Relaxed point defects in Ag2CuTaTe4 (P-42m)

Each is one defect in a periodic cell, named by the atoms that it adds and removes. Nearby atoms may have rearranged, and its site needn't be the most stable one. Unless it was free, the lattice is the bulk crystal's, which may come from another functional.

One Te vacancy (Ag16Cu8Ta8Te31), relaxed in r2SCAN:
63
Lattice="-12.7993 0 0 -12.7993 -12.7993 0 6.3997 6.3997 12.072" pbc="T T T"
Ag -15.885 -6.448 0.028
Ag -6.448 -3.086 0.028
Ag -22.58 -11.899 1.12
Ag -11.899 -9.78 1.12
Te -4.728 -4.728 1.531
Te -17.481 -11.188 1.56
Te -14.325 -8.24 1.563
Te -7.921 -7.921 1.576
Te -11.188 -4.682 1.56
Te -1.7 -1.7 1.56
Te -8.24 -1.526 1.563
Cu -9.712 -9.712 2.677
Cu -15.971 -9.644 2.974
Cu -9.644 -3.172 2.974
Cu -3.22 -3.22 2.989
Te -11.157 -8.195 4.252
Te -8.195 1.643 4.252
Te -17.519 -8.117 4.364
Te -14.507 -4.729 4.437
Te -8.117 -4.72 4.364
Te -11.193 -1.729 4.445
Te -4.729 -1.708 4.437
Te -1.729 1.607 4.445
Ag -19.253 -9.666 5.882
Ta -9.655 -9.655 5.915
Ag -9.666 -6.454 5.882
Ag -12.833 -9.62 5.966
Ag -16.049 -6.42 5.997
Ag -6.42 -3.25 5.997
Ta -9.623 -3.234 6.002
Ta -3.227 -3.227 6.046
Ag -9.62 -0.034 5.966
Ta -3.234 3.177 6.002
Ag -12.829 -3.255 6.096
Ag -3.255 -0.03 6.096
Te -8.133 -8.133 7.487
Te -14.507 -8.092 7.576
Te -11.081 -4.784 7.62
Te -4.749 -4.749 7.638
Te -8.092 -1.708 7.576
Te -4.784 1.718 7.62
Te 1.653 1.653 7.554
Te -1.729 -1.729 7.681
Cu -9.52 -3.28 9.048
Cu 3.173 3.173 8.974
Cu -3.28 3.28 9.048
Cu -3.255 -3.255 9.108
Te -8.088 1.684 10.418
Te 1.684 4.711 10.418
Te -7.921 -4.671 10.53
Te -11.016 -1.711 10.461
Te -1.711 1.784 10.461
Te -4.671 4.878 10.53
Te -14.578 -4.812 10.627
Te -4.812 -1.779 10.627
Ag -9.54 -6.406 11.961
Ag -12.719 -3.228 12.041
Ta -2.978 -2.978 12.046
Ag -3.228 0.081 12.041
Ta 3.194 3.194 12.021
Ag -6.406 3.259 11.961
Ta -9.538 -3.267 12.055
Ta -3.267 3.261 12.055
